Relaxed structures from a DFT study of interstitial O at the coincidence interface of NiAl(110) with Ru(0001)

They can include metastable forms and reference structures, such as a clean host or a free molecule. Learned potentials proposed many of the starting structures, and made any amorphous part.

A periodic cell (Al56Ni56ORu60), relaxed in r2SCAN with the first 31 atoms held:
173
Lattice="0 8.0993 0 -11.4542 -4.0497 0 -1.27 0 22.9982" pbc="T T T"
Ru -9.828 -2.694 18.972
Ru -12.131 -1.323 18.952
Ru -7.493 -1.332 18.971
Ru -9.79 0.001 18.965
Ru -5.289 0.001 19.039
Ru -12.131 1.324 18.952
Ru -7.493 1.334 18.971
Ru -2.93 1.272 18.964
Ru -9.828 2.695 18.972
Ru -5.188 2.766 18.962
Ru -12.036 4.05 19.011
Ru -7.566 4.05 18.987
Ru -5.188 5.334 18.962
Ru -2.93 6.829 18.964
Ru -2.924 4.05 19.089
Al -11.429 -2.161 21.174
Al -8.602 -2.043 21.175
Ni -7.287 0.001 21.225
Ni -4.118 0.001 21.246
Ni -1.669 0.001 21.24
Al -5.777 1.871 21.181
Al -8.602 2.044 21.175
Al -11.429 2.162 21.174
Al -2.874 2.252 21.186
Ni -9.928 4.05 21.223
Ni -4.55 4.05 21.21
Ni -1.196 4.05 21.193
Al -2.874 5.849 21.186
Al -5.777 6.229 21.181
Ni -10.062 0.001 21.402
Ni -7.091 4.05 21.38
Ni -8.771 -2.038 0.231
Ni -5.89 -1.997 0.237
Al -4.448 0.007 0.212
Ni -5.889 2.015 0.23
Ni -3.036 2.044 0.197
Ni -0.179 2.044 0.198
Ni -8.77 2.056 0.228
Al -10.225 4.057 0.195
Al -1.607 4.058 0.213
Ni -3.031 6.076 0.207
Ni -0.185 6.074 0.202
Al -10.211 0.013 0.295
Al -7.329 0.009 0.274
Al -1.613 0.012 0.297
Al -7.32 4.061 0.255
Al -4.452 4.064 0.308
Al -10.203 -2.01 2.25
Ni -8.774 4.068 2.235
Al -7.329 -2.006 2.265
Ni -8.766 0.02 2.275
Ni -5.88 0.019 2.256
Ni -3.046 0.024 2.27
Ni -0.179 0.02 2.263
Al -10.209 2.048 2.25
Al -7.33 2.044 2.257
Al -4.461 2.041 2.26
Al -1.609 2.046 2.251
Ni -5.896 4.069 2.278
Ni -3.024 4.07 2.277
Ni -0.195 4.069 2.269
Al -4.458 6.096 2.274
Al -1.614 6.093 2.263
Ni -11.63 -2.003 4.27
Ni -8.768 -1.993 4.281
Al -10.205 0.026 4.273
Al -7.322 0.026 4.278
Al -4.466 0.023 4.306
Al -1.614 0.022 4.29
Ni -8.772 2.048 4.265
Ni -3.038 2.047 4.282
Ni -11.635 2.052 4.285
Ni -5.897 2.053 4.278
Al -10.197 4.076 4.264
Al -7.342 4.077 4.274
Al -4.462 4.075 4.296
Al -1.608 4.074 4.291
Ni -5.896 6.095 4.301
Ni -3.036 6.094 4.327
Al -10.205 -1.994 6.306
Al -7.34 -1.983 6.309
Ni -11.624 0.037 6.291
Ni -8.772 0.033 6.276
Ni -5.91 0.046 6.333
Al -10.203 2.059 6.301
Al -7.36 2.061 6.279
Al -4.483 2.059 6.308
Al -1.576 2.052 6.29
Ni -11.606 4.076 6.28
Ni -8.79 4.091 6.287
Ni -5.917 4.09 6.294
Ni -3.021 4.076 6.333
Al -4.461 6.107 6.34
Al -1.598 6.104 6.336
Ni -3.033 0.024 6.358
Ni -2.949 2.221 8.22
Ni -8.788 -2.001 8.342
Al -10.199 0.024 8.264
Al -7.377 0.039 8.318
Al -4.52 0.009 8.341
Al -1.549 0.021 8.302
Ni -8.796 2.072 8.337
Ni -6.019 2.083 8.298
Al -10.2 4.084 8.345
Al -7.386 4.101 8.27
Al -4.485 4.103 8.303
Ni -11.631 -1.994 8.388
Ni -11.596 2.04 8.388
Al -1.557 4.1 8.365
Ni -5.919 6.14 8.37
Ni -3.003 6.104 8.419
O -3.595 0.951 9.576
Ni -5.966 4.09 10.14
Ni -8.852 0.018 10.234
Ni -11.691 4.088 10.326
Al -10.133 -2.168 10.406
Al -7.352 -1.973 10.421
Ni -11.3 -0.002 10.396
Ni -6.126 -0.004 10.384
Al -7.356 2.006 10.407
Al -10.132 2.201 10.41
Al -1.559 2.292 10.426
Ni -8.644 4.065 10.37
Ni -3.27 4.073 10.405
Al -1.507 5.751 10.449
Al -4.545 6.175 10.442
Al -4.668 2.066 10.503
Ni -2.573 -0.301 10.584
Ru -1.404 4.049 12.512
Ru -10.567 -1.276 12.649
Ru -5.947 -1.342 12.624
Ru -8.179 0.001 12.591
Ru -10.569 1.282 12.645
Ru -5.958 1.335 12.627
Ru -1.375 1.278 12.639
Ru -8.281 2.734 12.64
Ru -3.618 2.708 12.648
Ru -5.945 4.05 12.617
Ru -10.488 4.051 12.564
Ru -8.279 5.369 12.639
Ru -3.711 0.01 12.688
Ru -3.629 5.399 12.652
Ru -1.372 6.818 12.66
Ru -9.801 -2.692 14.74
Ru -12.093 -1.351 14.728
Ru -7.501 -1.351 14.743
Ru -9.765 0 14.73
Ru -12.086 1.339 14.735
Ru -2.917 1.35 14.739
Ru -7.504 1.352 14.748
Ru -9.802 2.692 14.741
Ru -5.205 2.711 14.724
Ru -7.495 4.051 14.712
Ru -5.204 5.389 14.726
Ru -2.918 6.756 14.743
Ru -5.236 0.002 14.763
Ru -12.06 4.046 14.773
Ru -2.922 4.055 14.782
Ru -3.707 0.002 16.845
Ru -1.393 4.048 16.824
Ru -10.536 4.05 16.844
Ru -5.965 -1.361 16.865
Ru -10.557 -1.34 16.874
Ru -8.254 -0.002 16.877
Ru -10.556 1.339 16.876
Ru -1.384 1.342 16.89
Ru -5.964 1.359 16.865
Ru -8.266 2.702 16.866
Ru -3.671 2.699 16.88
Ru -5.991 4.048 16.884
Ru -8.264 5.395 16.866
Ru -3.671 5.4 16.884
Ru -1.383 6.754 16.885

A periodic cell (Al56Ni56ORu60), relaxed in r2SCAN with the first 31 atoms held:
173
Lattice="0 8.0993 0 -11.4542 -4.0497 0 -1.27 0 22.9982" pbc="T T T"
Ru -9.828 -2.694 18.972
Ru -12.131 -1.323 18.952
Ru -7.493 -1.332 18.971
Ru -9.79 0.001 18.965
Ru -5.289 0.001 19.039
Ru -12.131 1.324 18.952
Ru -7.493 1.334 18.971
Ru -2.93 1.272 18.964
Ru -9.828 2.695 18.972
Ru -5.188 2.766 18.962
Ru -12.036 4.05 19.011
Ru -7.566 4.05 18.987
Ru -5.188 5.334 18.962
Ru -2.93 6.829 18.964
Ru -2.924 4.05 19.089
Al -11.429 -2.161 21.174
Al -8.602 -2.043 21.175
Ni -7.287 0.001 21.225
Ni -4.118 0.001 21.246
Ni -1.669 0.001 21.24
Al -5.777 1.871 21.181
Al -8.602 2.044 21.175
Al -11.429 2.162 21.174
Al -2.874 2.252 21.186
Ni -9.928 4.05 21.223
Ni -4.55 4.05 21.21
Ni -1.196 4.05 21.193
Al -2.874 5.849 21.186
Al -5.777 6.229 21.181
Ni -10.062 0.001 21.402
Ni -7.091 4.05 21.38
Ni -8.76 -2.062 0.228
Ni -5.883 -2.02 0.23
Al -4.438 -0.013 0.213
Ni -8.761 2.033 0.236
Ni -5.885 1.992 0.239
Ni -3.022 2.02 0.207
Ni -0.173 2.021 0.199
Al -10.212 4.035 0.2
Al -1.597 4.037 0.216
Ni -3.027 6.05 0.202
Ni -0.167 6.05 0.201
Al -10.202 -0.017 0.297
Al -7.321 -0.015 0.274
Al -1.6 -0.019 0.3
Al -7.313 4.033 0.26
Al -4.446 4.03 0.311
Al -10.185 -2.064 2.253
Al -7.313 -2.06 2.264
Ni -8.746 -0.036 2.275
Ni -5.871 -0.033 2.252
Ni -3.03 -0.036 2.273
Al -10.182 1.995 2.263
Al -7.311 1.992 2.278
Al -4.451 1.988 2.273
Al -1.59 1.991 2.257
Ni -8.751 4.014 2.254
Ni -5.886 4.016 2.285
Ni -3.012 4.011 2.282
Ni -0.17 4.014 2.273
Al -4.447 6.043 2.262
Al -1.587 6.038 2.252
Ni -0.147 8.063 2.269
Ni -11.598 -2.08 4.282
Ni -8.742 -2.074 4.276
Al -10.175 -0.05 4.28
Al -7.299 -0.051 4.292
Al -4.449 -0.052 4.293
Al -1.58 -0.051 4.278
Ni -11.604 1.976 4.29
Ni -8.735 1.97 4.297
Ni -5.878 1.969 4.328
Ni -3.015 1.974 4.292
Al -10.157 3.996 4.293
Al -7.309 3.995 4.312
Al -4.452 3.994 4.308
Al -1.583 3.996 4.286
Ni -5.878 6.021 4.279
Ni -3.007 6.021 4.28
Al -10.168 -2.1 6.309
Al -7.333 -2.092 6.289
Ni -11.608 -0.066 6.29
Ni -8.749 -0.058 6.29
Ni -2.992 -0.062 6.297
Al -4.428 1.948 6.333
Al -10.176 1.967 6.314
Al -7.301 1.956 6.344
Al -1.563 1.958 6.307
Ni -11.593 3.981 6.29
Ni -2.989 3.976 6.312
Al -4.4 6.003 6.28
Al -1.576 6.001 6.32
Ni -5.864 -0.064 6.35
Ni -8.726 3.98 6.365
Ni -5.874 3.971 6.388
Ni -5.838 6.166 8.13
Al -10.193 -0.086 8.262
Al -7.357 -0.069 8.341
Al -1.547 -0.104 8.276
Ni -8.77 1.971 8.348
Al -4.4 3.913 8.339
Ni -11.596 -2.113 8.357
Ni -8.765 -2.141 8.365
Al -4.36 -0.088 8.373
Ni -11.609 1.924 8.372
Ni -5.842 1.897 8.378
Ni -2.937 1.927 8.357
Al -10.191 3.968 8.36
Al -7.245 3.968 8.445
Al -1.555 3.961 8.361
Ni -3.003 5.939 8.396
O -6.013 5.022 9.719
Ni -8.907 -0.133 10.234
Ni -2.702 -0.194 10.347
Ni -5.937 -0.036 10.344
Ni -11.738 3.963 10.35
Al -10.16 -2.269 10.414
Ni -11.384 -0.074 10.374
Al -4.211 1.613 10.435
Al -7.465 1.782 10.421
Al -10.17 2.09 10.384
Al -1.52 2.133 10.383
Ni -3.14 3.946 10.378
Ni -8.72 3.961 10.378
Al -1.566 5.756 10.427
Al -4.518 6.068 10.403
Al -7.343 -2.001 10.469
Ni -5.715 3.301 10.557
Ru -10.579 -1.276 12.634
Ru -5.958 -1.335 12.625
Ru -8.202 0.019 12.601
Ru -3.736 0.018 12.606
Ru -10.591 1.28 12.646
Ru -1.386 1.28 12.647
Ru -5.958 1.422 12.568
Ru -8.287 2.748 12.638
Ru -3.678 2.737 12.626
Ru -10.513 4.048 12.568
Ru -1.409 4.044 12.555
Ru -8.297 5.363 12.633
Ru -3.647 5.391 12.625
Ru -1.393 6.821 12.633
Ru -5.983 4.111 12.751
Ru -12.102 -1.35 14.719
Ru -7.512 -1.339 14.73
Ru -9.772 0.004 14.72
Ru -2.94 1.35 14.714
Ru -12.106 1.354 14.72
Ru -7.502 1.358 14.732
Ru -9.811 2.695 14.738
Ru -5.217 2.724 14.75
Ru -2.934 6.77 14.729
Ru -9.814 -2.69 14.751
Ru -5.235 0.024 14.751
Ru -12.072 4.05 14.775
Ru -7.528 4.062 14.751
Ru -2.934 4.054 14.765
Ru -5.204 5.429 14.763
Ru -3.71 0.007 16.84
Ru -10.542 4.05 16.846
Ru -1.402 4.052 16.816
Ru -10.565 -1.335 16.873
Ru -5.972 -1.341 16.864
Ru -8.26 0.004 16.874
Ru -10.564 1.338 16.874
Ru -1.392 1.346 16.88
Ru -5.97 1.359 16.863
Ru -8.273 2.698 16.873
Ru -3.67 2.7 16.88
Ru -5.998 4.061 16.892
Ru -8.273 5.407 16.87
Ru -3.667 5.408 16.884
Ru -1.391 6.759 16.879

A periodic cell (Al56Ni56ORu60), relaxed in r2SCAN with the first 31 atoms held:
173
Lattice="0 8.0993 0 -11.4542 -4.0497 0 -1.27 0 22.9982" pbc="T T T"
Ru -9.828 -2.694 18.972
Ru -12.131 -1.323 18.952
Ru -7.493 -1.332 18.971
Ru -9.79 0.001 18.965
Ru -5.289 0.001 19.039
Ru -12.131 1.324 18.952
Ru -7.493 1.334 18.971
Ru -2.93 1.272 18.964
Ru -9.828 2.695 18.972
Ru -5.188 2.766 18.962
Ru -12.036 4.05 19.011
Ru -7.566 4.05 18.987
Ru -5.188 5.334 18.962
Ru -2.93 6.829 18.964
Ru -2.924 4.05 19.089
Al -11.429 -2.161 21.174
Al -8.602 -2.043 21.175
Ni -7.287 0.001 21.225
Ni -4.118 0.001 21.246
Ni -1.669 0.001 21.24
Al -5.777 1.871 21.181
Al -8.602 2.044 21.175
Al -11.429 2.162 21.174
Al -2.874 2.252 21.186
Ni -9.928 4.05 21.223
Ni -4.55 4.05 21.21
Ni -1.196 4.05 21.193
Al -2.874 5.849 21.186
Al -5.777 6.229 21.181
Ni -10.062 0.001 21.402
Ni -7.091 4.05 21.38
Ni -8.787 -2.028 0.232
Ni -5.905 -1.987 0.229
Al -4.457 0.018 0.21
Ni -5.898 2.026 0.232
Ni -8.78 2.066 0.225
Ni -3.045 2.054 0.207
Ni -0.186 2.057 0.205
Al -10.236 4.067 0.194
Al -1.617 4.064 0.211
Ni -3.036 6.085 0.198
Ni -0.195 6.085 0.192
Al -10.221 0.025 0.293
Al -7.341 0.021 0.273
Al -1.62 0.029 0.297
Al -7.332 4.071 0.253
Al -4.461 4.074 0.307
Ni -5.904 0.042 2.247
Al -10.227 2.072 2.246
Ni -8.8 4.091 2.234
Al -1.627 6.116 2.25
Al -10.23 -1.986 2.265
Al -7.359 -1.983 2.256
Ni -8.794 0.046 2.275
Ni -3.061 0.043 2.267
Ni -0.193 0.044 2.266
Al -7.348 2.067 2.252
Al -4.479 2.065 2.264
Al -1.623 2.068 2.267
Ni -5.919 4.095 2.274
Ni -3.036 4.093 2.276
Ni -0.212 4.096 2.262
Al -4.481 6.12 2.252
Ni -11.66 -1.978 4.326
Ni -8.797 -1.96 4.283
Ni -5.936 -1.969 4.267
Al -10.238 0.055 4.283
Al -7.352 0.06 4.269
Al -4.505 0.062 4.28
Al -1.637 0.06 4.29
Ni -11.662 2.083 4.265
Ni -8.79 2.078 4.256
Ni -5.93 2.093 4.285
Ni -3.066 2.084 4.302
Al -10.224 4.109 4.274
Al -7.375 4.11 4.267
Al -4.493 4.11 4.279
Al -1.631 4.106 4.298
Ni -3.069 6.134 4.272
Ni -11.646 -3.971 6.318
Al -10.231 -1.948 6.329
Al -7.378 -1.946 6.301
Ni -11.67 0.075 6.333
Ni -8.782 0.071 6.273
Ni -5.951 0.085 6.313
Ni -3.105 0.086 6.299
Al -10.199 2.099 6.26
Al -7.379 2.101 6.301
Al -4.511 2.108 6.318
Al -1.642 2.102 6.338
Ni -8.802 4.132 6.29
Ni -5.951 4.127 6.275
Ni -3.082 4.143 6.317
Al -4.537 6.159 6.286
Al -1.668 6.16 6.29
Ni -11.58 2.302 8.151
Ni -5.987 -1.922 8.341
Al -10.209 0.08 8.279
Al -7.391 0.089 8.329
Al -4.543 0.103 8.339
Al -1.67 0.11 8.282
Ni -5.97 2.099 8.338
Al -7.395 4.127 8.27
Al -4.543 4.141 8.295
Al -1.711 4.117 8.325
Ni -3.209 6.186 8.311
Ni -8.794 -1.958 8.38
Ni -11.652 -1.923 8.413
Ni -8.823 2.122 8.368
Ni -3.102 2.141 8.391
Al -10.212 4.166 8.373
O -0.73 5.11 9.49
Ni -8.87 0.124 10.245
Ni -3.022 0.092 10.228
Ni -5.999 4.141 10.167
Ni -11.951 -3.994 10.396
Al -7.377 -1.87 10.436
Ni -5.979 0.06 10.357
Al -7.334 2.024 10.42
Al -4.603 2.024 10.427
Al -10.187 2.3 10.435
Al -1.725 2.266 10.434
Ni -8.585 4.097 10.39
Ni -3.389 4.078 10.422
Al -4.606 6.199 10.415
Al -10.171 -2.249 10.459
Al -1.925 6.015 10.48
Ni -11.255 -0.195 10.571
Ru -1.39 4.04 12.545
Ru -10.481 4.052 12.52
Ru -5.935 -1.346 12.63
Ru -8.17 -0.009 12.603
Ru -3.693 -0.01 12.607
Ru -5.937 1.346 12.636
Ru -8.258 2.734 12.642
Ru -3.611 2.7 12.646
Ru -5.921 4.037 12.621
Ru -8.257 5.367 12.644
Ru -3.625 5.394 12.64
Ru -10.543 -1.29 12.699
Ru -10.53 1.273 12.652
Ru -1.342 1.29 12.658
Ru -1.311 6.796 12.661
Ru -12.082 -1.354 14.733
Ru -7.487 -1.356 14.748
Ru -9.749 -0.003 14.749
Ru -5.212 -0.002 14.746
Ru -12.073 1.348 14.723
Ru -2.906 1.336 14.724
Ru -7.49 1.351 14.743
Ru -9.787 2.694 14.747
Ru -5.188 2.706 14.734
Ru -7.481 4.048 14.719
Ru -5.194 5.389 14.73
Ru -2.904 6.758 14.718
Ru -9.778 -2.712 14.756
Ru -2.913 4.049 14.772
Ru -12.051 4.051 14.796
Ru -3.698 -0.003 16.837
Ru -1.386 4.051 16.818
Ru -5.954 -1.358 16.863
Ru -10.549 -1.344 16.879
Ru -8.244 -0.002 16.88
Ru -10.55 1.337 16.881
Ru -1.382 1.34 16.89
Ru -5.953 1.354 16.863
Ru -8.257 2.7 16.867
Ru -3.661 2.695 16.88
Ru -10.527 4.046 16.851
Ru -5.983 4.047 16.885
Ru -8.255 5.395 16.871
Ru -3.662 5.401 16.877
Ru -1.381 6.754 16.887

A slab (Al56Ni56ORu60), relaxed in r2SCAN with the first 31 atoms held:
173
Lattice="0 8.0993 0 -11.4542 -4.0497 0 0 0 33.82" pbc="T T F"
Ru -9.828 -2.691 12.832
Ru -7.493 -1.33 12.831
Ru -9.79 0.003 12.825
Ru -7.493 1.337 12.831
Ru -2.93 1.274 12.824
Ru -9.828 2.698 12.832
Ru -0.677 2.729 12.812
Ru -5.188 2.769 12.822
Ru -7.566 4.053 12.847
Ru -5.188 5.337 12.822
Ru -0.677 5.376 12.812
Ru -2.93 6.832 12.824
Ru -5.289 0.003 12.898
Ru -0.582 0.003 12.871
Ru -2.924 4.053 12.949
Al -11.429 -2.158 15.034
Al -8.602 -2.04 15.035
Al -5.777 -1.868 15.041
Al -5.777 1.874 15.041
Al -8.602 2.047 15.035
Al -11.429 2.165 15.034
Al -2.874 2.255 15.046
Al -2.874 5.851 15.046
Ni -7.287 0.003 15.085
Ni -4.118 0.003 15.106
Ni -1.669 0.003 15.1
Ni -9.928 4.053 15.083
Ni -4.55 4.053 15.07
Ni -1.196 4.053 15.053
Ni -7.091 4.053 15.24
Ni -10.062 0.003 15.262
Ru -8.252 -2.699 6.512
Ru -5.961 -1.35 6.513
Ru -10.545 -1.343 6.512
Ru -8.248 0.007 6.511
Ru -3.679 0.006 6.515
Ru -10.545 1.35 6.512
Ru -5.961 1.357 6.514
Ru -1.382 1.356 6.515
Ru -8.252 2.706 6.512
Ru -3.672 2.698 6.514
Ru -10.537 4.055 6.504
Ru -5.963 4.056 6.519
Ru -1.384 4.055 6.508
Ru -3.672 5.41 6.515
Ru -1.382 6.751 6.515
Ru -9.795 -2.693 8.586
Ru -7.506 -1.347 8.591
Ru -9.793 0.003 8.574
Ru -5.219 0.003 8.579
Ru -0.631 0.003 8.587
Ru -7.506 1.354 8.593
Ru -2.922 1.354 8.585
Ru -9.795 2.699 8.585
Ru -5.214 2.706 8.591
Ru -0.631 2.7 8.581
Ru -7.505 4.053 8.573
Ru -2.928 4.053 8.587
Ru -5.214 5.4 8.594
Ru -0.631 5.406 8.581
Ru -2.923 6.753 8.584
Ru -8.268 -2.701 10.733
Ru -10.56 -1.337 10.742
Ru -5.967 -1.349 10.73
Ru -8.264 0.003 10.732
Ru -3.708 0.003 10.7
Ru -10.56 1.343 10.741
Ru -1.39 1.345 10.745
Ru -5.967 1.355 10.729
Ru -8.268 2.707 10.734
Ru -3.672 2.702 10.743
Ru -10.546 4.053 10.699
Ru -5.995 4.053 10.741
Ru -1.402 4.053 10.68
Ru -3.672 5.404 10.742
Ru -1.39 6.76 10.745
Ni -10.041 -2.047 17.093
Ni -7.161 -2.001 17.096
Al -8.602 0.004 17.137
Al -5.717 0.004 17.073
Al -0.038 0.003 17.056
Ni -7.161 2.009 17.096
Ni -4.301 2.039 17.067
Ni -1.448 2.039 17.064
Ni -10.041 2.05 17.095
Al -8.591 4.054 17.118
Al -2.873 4.054 17.075
Ni -4.3 6.07 17.067
Ni -1.449 6.069 17.063
Al -2.879 0.005 17.158
Al -5.722 4.055 17.171
Al -0.024 4.054 17.158
Al -8.602 -2.018 19.129
Al -5.731 -2.017 19.129
Ni -10.037 0.008 19.147
Ni -7.157 0.006 19.116
Ni -4.312 0.007 19.131
Ni -1.435 0.006 19.124
Al -8.603 2.032 19.13
Al -5.731 2.028 19.128
Al -2.872 2.032 19.123
Al -0.018 2.029 19.124
Ni -10.045 4.059 19.1
Ni -7.171 4.055 19.143
Ni -4.288 4.056 19.136
Ni -1.455 4.056 19.138
Al -2.873 6.079 19.123
Al -0.016 6.085 19.124
Ni -10.035 -2.006 21.149
Al -0.008 0.007 21.148
Al -8.608 4.057 21.149
Ni -7.171 -2.02 21.158
Al -8.597 0.009 21.156
Al -5.74 0.005 21.157
Al -2.872 0.006 21.15
Ni -10.035 2.034 21.163
Ni -7.17 2.033 21.153
Ni -4.302 2.028 21.156
Ni -1.442 2.03 21.16
Al -5.736 4.056 21.156
Al -2.872 4.055 21.165
Al -0.014 4.058 21.161
Ni -4.305 6.08 21.157
Ni -1.441 6.081 21.153
Al -8.6 -2.024 23.173
Al -5.744 -2.017 23.18
Ni -10.033 -0.006 23.205
Ni -7.176 0.006 23.195
Ni -4.299 0.006 23.186
Ni -1.436 0.004 23.185
Al -8.604 2.024 23.181
Al -5.733 2.031 23.167
Al -2.867 2.032 23.182
Al -0.012 2.025 23.175
Ni -10.033 4.039 23.177
Ni -7.176 4.054 23.189
Ni -4.312 4.055 23.191
Ni -1.435 4.055 23.2
Al -2.878 6.081 23.168
Al -0.008 6.074 23.183
Ni -10.032 -2.043 25.163
Ni -7.192 -2.003 25.218
Al -8.601 0.003 25.227
Al -5.723 0.011 25.189
Al -2.868 0.02 25.2
Al -0.01 -0.002 25.2
Ni -10.032 1.984 25.218
Ni -7.148 2.034 25.17
Ni -4.302 2.041 25.192
Ni -1.42 2.049 25.22
Al -8.602 4.047 25.201
Al -5.743 4.069 25.202
Al -2.889 4.06 25.193
Al -0.009 4.053 25.229
Ni -4.31 6.091 25.194
Ni -1.464 6.083 25.17
Ni -7.106 0.027 27.094
Ni -4.295 0.029 27.116
Ni -1.455 0.032 27.121
Ni -10.033 3.976 27.076
Ni -7.157 4.082 27.123
Ni -4.318 4.079 27.12
Ni -1.505 4.078 27.096
Ni -10.031 0.144 27.17
Al -5.731 -1.997 27.328
Al -8.549 2.063 27.295
Al -5.729 2.055 27.316
Al -2.881 2.052 27.329
Al -2.883 6.106 27.316
Al -0.062 6.113 27.294
Al -8.591 -2.031 27.378
Al -0.021 2.017 27.378
O -10.034 -1.467 28.293

A slab (Al56Ni56ORu60), relaxed in r2SCAN with the first 31 atoms held:
173
Lattice="0 8.0993 0 -11.4542 -4.0497 0 0 0 33.82" pbc="T T F"
Ru -9.828 -2.691 12.832
Ru -7.493 -1.33 12.831
Ru -9.79 0.003 12.825
Ru -7.493 1.337 12.831
Ru -2.93 1.274 12.824
Ru -9.828 2.698 12.832
Ru -0.677 2.729 12.812
Ru -5.188 2.769 12.822
Ru -7.566 4.053 12.847
Ru -5.188 5.337 12.822
Ru -0.677 5.376 12.812
Ru -2.93 6.832 12.824
Ru -5.289 0.003 12.898
Ru -0.582 0.003 12.871
Ru -2.924 4.053 12.949
Al -11.429 -2.158 15.034
Al -8.602 -2.04 15.035
Al -5.777 -1.868 15.041
Al -5.777 1.874 15.041
Al -8.602 2.047 15.035
Al -11.429 2.165 15.034
Al -2.874 2.255 15.046
Al -2.874 5.851 15.046
Ni -7.287 0.003 15.085
Ni -4.118 0.003 15.106
Ni -1.669 0.003 15.1
Ni -9.928 4.053 15.083
Ni -4.55 4.053 15.07
Ni -1.196 4.053 15.053
Ni -7.091 4.053 15.24
Ni -10.062 0.003 15.262
O -7.497 -1.351 5.31
Ru -8.301 -2.766 6.441
Ru -5.88 -1.348 6.446
Ru -8.294 0.077 6.438
Ru -10.609 -1.341 6.524
Ru -3.692 -0.002 6.514
Ru -10.539 1.346 6.508
Ru -1.374 1.349 6.516
Ru -5.933 1.406 6.529
Ru -8.255 2.703 6.503
Ru -3.66 2.699 6.519
Ru -5.933 4.005 6.533
Ru -10.532 4.061 6.499
Ru -1.374 4.06 6.508
Ru -3.688 5.417 6.515
Ru -1.4 6.75 6.518
Ru -9.782 -2.696 8.567
Ru -7.506 -1.346 8.641
Ru -9.779 0.007 8.556
Ru -5.226 -0.005 8.565
Ru -0.633 0.002 8.585
Ru -7.513 1.347 8.58
Ru -2.921 1.355 8.592
Ru -9.796 2.7 8.594
Ru -5.206 2.707 8.596
Ru -0.639 2.699 8.583
Ru -7.514 4.064 8.56
Ru -2.926 4.052 8.593
Ru -5.22 5.411 8.582
Ru -0.633 5.407 8.58
Ru -2.924 6.753 8.589
Ru -8.273 -2.701 10.736
Ru -5.964 -1.346 10.733
Ru -8.265 0.004 10.736
Ru -3.712 0.004 10.697
Ru -10.561 1.339 10.735
Ru -1.389 1.345 10.747
Ru -5.966 1.354 10.744
Ru -8.264 2.707 10.723
Ru -3.674 2.702 10.747
Ru -10.546 4.057 10.694
Ru -1.401 4.053 10.681
Ru -3.675 5.403 10.736
Ru -1.388 6.759 10.745
Ru -10.559 -1.337 10.753
Ru -5.996 4.055 10.757
Ni -10.04 -2.042 17.093
Ni -7.159 -1.999 17.095
Al -8.6 0.006 17.135
Al -5.715 0.006 17.074
Al -0.037 0.006 17.058
Ni -7.159 2.01 17.095
Ni -4.299 2.04 17.066
Ni -1.448 2.041 17.063
Ni -10.04 2.055 17.095
Al -8.589 4.056 17.119
Al -2.872 4.055 17.075
Ni -4.298 6.072 17.067
Ni -1.448 6.071 17.063
Al -2.878 0.007 17.159
Al -5.721 4.057 17.171
Al -0.024 4.057 17.157
Al -8.599 -2.016 19.129
Al -5.728 -2.013 19.128
Ni -10.035 0.01 19.14
Ni -7.154 0.009 19.115
Ni -4.309 0.01 19.135
Ni -1.435 0.01 19.126
Al -8.599 2.034 19.129
Al -5.728 2.032 19.128
Al -2.871 2.035 19.123
Al -0.016 2.031 19.123
Ni -10.042 4.059 19.103
Ni -7.167 4.059 19.145
Ni -4.286 4.059 19.139
Ni -1.455 4.059 19.136
Al -2.871 6.083 19.123
Al -0.016 6.088 19.124
Ni -10.031 -2.01 21.153
Ni -7.166 -2.016 21.155
Al -8.593 0.012 21.153
Al -5.736 0.012 21.156
Al -2.869 0.012 21.153
Al -0.004 0.012 21.152
Ni -10.031 2.034 21.153
Ni -7.166 2.04 21.156
Ni -4.3 2.036 21.158
Ni -1.439 2.035 21.157
Al -8.605 4.061 21.152
Al -5.731 4.062 21.159
Al -2.869 4.061 21.164
Al -0.01 4.061 21.157
Ni -4.3 6.087 21.16
Ni -1.438 6.088 21.156
Al -8.598 -2.011 23.172
Al -5.734 -2.011 23.175
Ni -10.028 0.013 23.195
Ni -7.166 0.013 23.192
Ni -4.302 0.013 23.191
Ni -1.435 0.014 23.19
Al -8.598 2.038 23.172
Al -5.734 2.038 23.174
Al -2.869 2.038 23.176
Al -0.005 2.038 23.174
Ni -10.028 4.063 23.191
Ni -7.168 4.063 23.193
Ni -4.3 4.063 23.195
Ni -1.437 4.063 23.197
Al -2.869 6.088 23.176
Al -0.005 6.088 23.174
Ni -10.027 -2.009 25.184
Ni -7.165 -2.011 25.183
Al -8.596 0.015 25.212
Al -5.733 0.015 25.212
Al -2.868 0.015 25.21
Al -0.005 0.015 25.211
Ni -10.028 2.039 25.184
Ni -7.165 2.04 25.184
Ni -4.301 2.04 25.184
Ni -1.436 2.04 25.186
Al -8.597 4.064 25.212
Al -5.733 4.065 25.212
Al -2.869 4.065 25.215
Al -0.005 4.065 25.213
Ni -4.301 6.09 25.185
Ni -1.436 6.089 25.184
Ni -10.027 0.016 27.125
Ni -7.165 0.016 27.124
Ni -4.299 0.016 27.123
Ni -1.438 0.016 27.124
Ni -10.027 4.065 27.123
Ni -7.163 4.065 27.124
Ni -4.303 4.065 27.125
Ni -1.435 4.065 27.126
Al -8.596 -2.01 27.306
Al -5.733 -2.009 27.306
Al -8.596 2.041 27.306
Al -5.733 2.04 27.306
Al -2.869 2.041 27.306
Al -0.004 2.04 27.306
Al -2.868 6.09 27.306
Al -0.005 6.091 27.306
